Relaxed crystal structures

Ba2LaNb5O15 (P4/mbm), relaxed in r2SCAN:
{"group": "P4/mbm", "cell": {"a": 12.585, "c": 3.987}, "sites": [["Ba", "4g", 0.1666, 0.6666, 0], ["La", "2a", 0, 0, 0], ["Nb", "2c", 0, 0.5, 0.5], ["Nb", "8j", 0.0783, 0.2123, 0.5], ["O", "2d", 0, 0.5, 0], ["O", "4h", 0.2764, 0.7764, 0.5], ["O", "8i", 0.0781, 0.2014, 0], ["O", "8j", 0.0073, 0.6587, 0.5], ["O", "8j", 0.0627, 0.8677, 0.5]]}

Na3Sr5Nb4V4O24 (C2), relaxed in r2SCAN:
{"group": "C2", "cell": {"a": 11.08, "b": 11.122, "c": 9.558, "beta": 125.49}, "sites": [["Sr", "2a", 0, 0.245, 0], ["Na", "2a", 0, 0.7634, 0], ["Na", "2b", 0, 0.5153, 0.5], ["Na", "2b", 0, 0.9935, 0.5], ["Sr", "4c", 0.2427, 0.0002, -0.0022], ["Sr", "4c", 0.2557, 0.251, 0.4977], ["V", "4c", 0.1317, 0.0052, 0.2458], ["V", "4c", 0.3876, 0.2588, 0.257], ["Nb", "4c", 0.3733, 0.0013, 0.7424], ["Nb", "4c", 0.1299, 0.2494, 0.7538], ["O", "2a", 0, 0.0141, 0], ["O", "2a", 0, 0.523, 0], ["O", "2b", 0, 0.7646, 0.5], ["O", "2b", 0, 0.2771, 0.5], ["O", "4c", 0.2503, 0.2307, 0.0047], ["O", "4c", 0.2492, 0.9803, 0.4955], ["O", "4c", 0.2579, 0.1156, 0.2641], ["O", "4c", 1.0129, 0.1311, 0.2627], ["O", "4c", 0.2315, 0.8674, 0.2252], ["O", "4c", -0.0137, 0.8745, 0.2354], ["O", "4c", 0.7715, 0.1174, 0.2775], ["O", "4c", 0.5154, 0.1283, 0.2737], ["O", "4c", 0.7348, 0.8682, 0.232], ["O", "4c", 0.4827, 0.8786, 0.2219]]}

BaSrRuNbO6 (Fddd), relaxed in r2SCAN:
{"group": "Fddd", "origin": 1, "cell": {"a": 11.365, "b": 11.354, "c": 16.185}, "sites": [["Sr", "16e", 0.2328, 0, 0], ["Ba", "16f", 0, 0.2413, 0], ["Ru", "16g", 0, 0, 0.1273], ["Nb", "16g", 0, 0, 0.3748], ["O", "8a", 0, 0, 0], ["O", "8b", 0, 0, 0.5], ["O", "16g", 0, 0, 0.2538], ["O", "16c", 0.125, 0.125, 0.125], ["O", "16d", 0.625, 0.625, 0.625], ["O", "32h", 0.1216, 0.1224, 0.3765]]}

NaSrNbVO6 (Fdd2), relaxed in PBEsol:
{"group": "Fdd2", "cell": {"a": 15.383, "b": 10.963, "c": 10.966}, "sites": [["Na", "8a", 0, 0, 0.245], ["Na", "8a", 0, 0, 0.7628], ["Sr", "16b", -0.001, 0.242, 0.0019], ["V", "16b", 0.122, 0.0037, 0.0045], ["Nb", "16b", 0.3726, 0.0008, 0.002], ["O", "8a", 0, 0, 0.0163], ["O", "8a", 0, 0, 0.5328], ["O", "16b", 0.2466, 0.0055, 0.9852], ["O", "16b", 0.1304, 0.1245, 0.1256], ["O", "16b", 0.1409, 0.6266, 0.1263], ["O", "16b", 0.1327, 0.8773, 0.1249], ["O", "16b", 0.1137, 0.1214, 0.8788]]}

BaSrRuNbO6 (F-43m), relaxed in r2SCAN:
{"group": "F-43m", "cell": {"a": 8.033}, "sites": [["Ba", "4a", 0, 0, 0], ["Sr", "4b", 0.5, 0.5, 0.5], ["Ru", "4c", 0.25, 0.25, 0.25], ["Nb", "4d", 0.75, 0.75, 0.75], ["O", "24g", 0.5026, 0.25, 0.25]]}

BaSrRuNbO6 (P63/mmc), relaxed in r2SCAN:
{"group": "P6_3/mmc", "cell": {"a": 5.7, "c": 18.793}, "sites": [["Ba", "2a", 0, 0, 0], ["Ba", "2d", "1/3", "2/3", 0.75], ["Sr", "4f", "1/3", "2/3", 0.1448], ["Ru", "4e", 0, 0, 0.1857], ["Nb", "4f", "1/3", "2/3", 0.5641], ["O", "6g", 0.5, 0, 0], ["O", "6h", 0.1651, 0.3302, 0.25], ["O", "12k", 0.8307, 0.6614, 0.1221]]}

K3BaNb2Mo2O12 (Fdd2), relaxed in PBEsol:
{"group": "Fdd2", "cell": {"a": 15.868, "b": 11.239, "c": 11.24}, "sites": [["Ba", "8a", 0, 0, 0.2494], ["K", "8a", 0, 0, 0.7503], ["K", "16b", 0.0001, 0.2498, 0], ["Mo", "16b", 0.1234, 0.0006, -0.0014], ["Nb", "16b", 0.3738, 0.0024, 0.0018], ["O", "8a", 0, 0, -0.0002], ["O", "8a", 0, 0, 0.4979], ["O", "16b", 0.2483, -0.001, 0.0002], ["O", "16b", 0.1243, 0.1247, 0.1247], ["O", "16b", 0.1258, 0.625, 0.1244], ["O", "16b", 0.1242, 0.8758, 0.1234], ["O", "16b", 0.1245, 0.1233, 0.8762]]}

KSr2RuNb2O9 (P2/m), relaxed in PBEsol:
{"group": "P2/m", "cell": {"a": 11.981, "b": 3.949, "c": 7.937, "beta": 89.92}, "sites": [["Sr", "2n", -0.0007, 0.5, 0.2257], ["Sr", "2n", 0.326, 0.5, 0.2393], ["K", "2n", 0.329, 0.5, 0.7568], ["Ru", "2m", 0.1697, 0, 0.0005], ["Nb", "1d", 0.5, 0, 0], ["Nb", "2m", 0.1662, 0, 0.5035], ["Nb", "1g", 0.5, 0, 0.5], ["O", "2n", 0.1653, 0.5, 0.0078], ["O", "1e", 0.5, 0.5, 0], ["O", "2n", 0.1639, 0.5, 0.494], ["O", "1h", 0.5, 0.5, 0.5], ["O", "1a", 0, 0, 0], ["O", "2m", 0.3368, 0, 0.01], ["O", "1c", 0, 0, 0.5], ["O", "2m", 0.3335, 0, 0.4907], ["O", "2m", 0.1669, 0, 0.254], ["O", "2m", 0.1631, 0, 0.7462], ["O", "2m", 0.4982, 0, 0.2519]]}

KBa2RuNb2O9 (P2/m), relaxed in r2SCAN:
{"group": "P2/m", "cell": {"a": 12.167, "b": 4.026, "c": 8.078, "beta": 90.25}, "sites": [["Ba", "2n", -0.0001, 0.5, 0.2321], ["Ba", "2n", 0.3287, 0.5, 0.2417], ["K", "2n", 0.3301, 0.5, 0.7573], ["Ru", "2m", 0.1708, 0, -0.0014], ["Nb", "1d", 0.5, 0, 0], ["Nb", "2m", 0.1678, 0, 0.5059], ["Nb", "1g", 0.5, 0, 0.5], ["O", "2n", 0.1691, 0.5, 0.0022], ["O", "1e", 0.5, 0.5, 0], ["O", "2n", 0.1656, 0.5, 0.4992], ["O", "1h", 0.5, 0.5, 0.5], ["O", "1a", 0, 0, 0], ["O", "2m", 0.3395, 0, 0.0016], ["O", "1c", 0, 0, 0.5], ["O", "2m", 0.3347, 0, 0.4973], ["O", "2m", 0.1683, 0, 0.258], ["O", "2m", 0.167, 0, 0.7433], ["O", "2m", 0.4972, 0, 0.2529]]}

KBa2RuNb2O9 (P-3m1), relaxed in r2SCAN:
{"group": "P-3m1", "cell": {"a": 5.695, "c": 7.008}, "sites": [["K", "1b", 0, 0, 0.5], ["Ba", "2d", "1/3", "2/3", 0.8317], ["Ru", "1a", 0, 0, 0], ["Nb", "2d", "1/3", "2/3", 0.328], ["O", "3f", 0.5, 0, 0.5], ["O", "6i", 0.1695, 0.8305, 0.1672]]}

KBa2RuNb2O9 (P63/mmc), relaxed in r2SCAN:
{"group": "P6_3/mmc", "cell": {"a": 5.734, "c": 28.154}, "sites": [["Ba", "2a", 0, 0, 0], ["Ba", "2b", 0, 0, 0.25], ["Ba", "4f", "1/3", "2/3", 0.6745], ["K", "4f", "1/3", "2/3", 0.0835], ["Ru", "4f", "1/3", "2/3", 0.2065], ["Nb", "4e", 0, 0, 0.1267], ["Nb", "4f", "1/3", "2/3", 0.5431], ["O", "6g", 0.5, 0, 0], ["O", "6h", 0.4943, 0.9886, 0.25], ["O", "12k", 0.1623, 0.3246, 0.1639], ["O", "12k", 0.8321, 0.6642, 0.0814]]}
